Relaxed point defects in Mg4GeS6 (Cc)

Each is one defect in a periodic cell, named by the atoms that it adds and removes. Nearby atoms may have rearranged, and its site needn't be the most stable one. Unless it was free, the lattice is the bulk crystal's, which may come from another functional.

Ge in place of one Mg atom (Ge7Mg23S36, charge +2), loosely relaxed in r2SCAN:
66
Lattice="-6.0915 10.421 -0.006 -6.0915 -10.421 -0.006 -4.2466 0 11.4831" pbc="T T T"
Ge -6.061 -9.915 0.001
Mg -7.815 -6.175 0.028
S -1.963 1.655 0.042
Mg -6.069 4.109 0.027
Mg -2.023 -2.711 0.091
S -8.254 -1.727 0.086
S -8.27 5.276 0.079
Mg -7.534 0.589 0.216
S -5.389 0.147 1.984
S -5.391 7.035 2.005
S -5.384 -6.852 2.115
S -11.43 0.225 2.098
S -8.383 1.898 2.116
S -8.365 -5.122 2.204
Mg -9.081 -2.752 2.18
Mg -2.985 0.785 2.241
Mg -9.105 4.282 2.192
S -5.243 -3.204 2.299
S -2.366 -1.612 2.263
S -5.181 3.704 2.34
Ge -6.362 8.803 2.845
Ge -6.296 -5.004 2.901
Ge -6.337 1.941 2.889
Mg -5.937 -1.345 3.97
Mg -5.9 5.551 3.973
Mg -12.154 2.582 4.329
S -8.343 -8.847 4.447
S -8.332 -1.948 4.396
S -8.305 4.995 4.427
S -12.236 -1.732 5.002
S -6.259 1.559 5.047
S -6.185 -5.307 5.093
Mg -8.242 -4.052 5.732
Mg -4.09 2.702 5.696
Mg -8.241 2.888 5.748
Mg -8.218 9.844 5.708
S -10.384 -5.278 5.806
S -4.29 -1.785 5.792
Mg -10.021 -0.723 5.769
S -10.415 1.711 5.837
Mg -9.999 6.197 5.818
S -7.553 -0.123 7.685
S -7.526 6.805 7.738
Mg -5.172 -0.739 7.814
S -7.45 -7.112 7.93
Mg -11.239 -4.313 7.896
S -10.521 -1.927 7.897
S -4.466 1.621 7.909
S -7.282 -3.665 8.037
Mg -11.159 2.651 8
S -10.498 5.05 7.984
S -13.501 -0.272 8.056
S -7.338 3.207 8.065
Ge -8.508 -8.898 8.613
Ge -8.458 -1.914 8.602
Ge -8.417 5.003 8.662
Mg -7.98 -5.44 9.673
Mg -14.024 -2.138 9.698
Mg -8.014 1.306 9.65
S -10.389 -5 10.137
S -10.351 1.95 10.223
S -10.502 9.025 10.268
S -8.358 -1.546 10.776
S -14.626 1.705 10.845
S -8.236 5.298 10.833
Mg -10.338 -2.902 11.459

Ge in place of one Mg atom (Ge7Mg23S36, charge +1, atomic moments summing to 0.7 μB), relaxed in r2SCAN:
66
Lattice="-6.0915 10.421 -0.006 -6.0915 -10.421 -0.006 -4.2466 0 11.4831" pbc="T T T"
Ge -6.079 -9.916 0.04
Mg -6.067 -2.886 0.009
Mg -1.898 -2.718 0.035
Mg -6.088 4.085 0.01
S -8.238 -1.717 0.082
Mg -7.776 0.679 0.134
S -2.171 1.856 0.096
S -8.27 5.27 0.074
S -5.369 -6.825 2.045
S -5.399 0.149 2
S -5.385 7.071 2.016
S -8.379 -5.071 2.193
Mg -9.084 -2.701 2.18
S -2.293 -1.517 2.161
Mg -3.025 0.864 2.214
S -8.382 1.909 2.189
Mg -9.093 4.291 2.189
S -5.217 -3.201 2.339
S -11.312 0.27 2.256
S -5.21 3.736 2.335
Ge -6.302 -5.012 2.878
Ge -6.316 1.947 2.907
Ge -6.323 8.866 2.863
Mg -5.932 -1.321 3.987
Mg -5.914 5.607 3.996
Mg -12.085 2.391 4.145
S -8.329 -1.953 4.416
S -8.313 4.992 4.432
S -8.338 -8.87 4.455
S -12.285 -1.829 5.026
S -6.208 -5.378 5.059
S -6.217 1.575 5.071
Mg -8.233 -4.084 5.717
Mg -10.079 -0.764 5.744
Mg -8.232 2.867 5.745
Mg -8.229 9.827 5.732
S -10.389 -5.285 5.817
S -4.299 -1.804 5.801
S -10.408 1.679 5.817
Mg -4.039 2.69 5.776
Mg -10.069 6.17 5.752
S -7.491 6.802 7.727
S -7.493 -0.118 7.76
S -7.479 -7.107 7.903
Mg -11.209 -4.286 7.912
S -10.503 -1.899 7.911
Mg -5.124 -0.812 7.895
S -10.502 5.037 7.922
S -7.31 -3.696 8.02
S -4.433 1.573 7.975
Mg -11.19 2.644 7.961
S -13.459 -0.28 8.055
S -7.349 3.206 8.064
Ge -8.433 -1.916 8.612
Ge -8.429 5.017 8.621
Ge -8.46 -8.917 8.666
Mg -8.004 -5.461 9.687
Mg -14.039 -2.174 9.702
Mg -8.027 1.351 9.708
S -10.412 -4.985 10.157
S -10.415 1.943 10.2
S -10.401 8.824 10.162
S -8.314 -1.606 10.79
S -8.323 5.371 10.793
S -14.472 1.677 10.881
Mg -12.197 -6.106 11.466
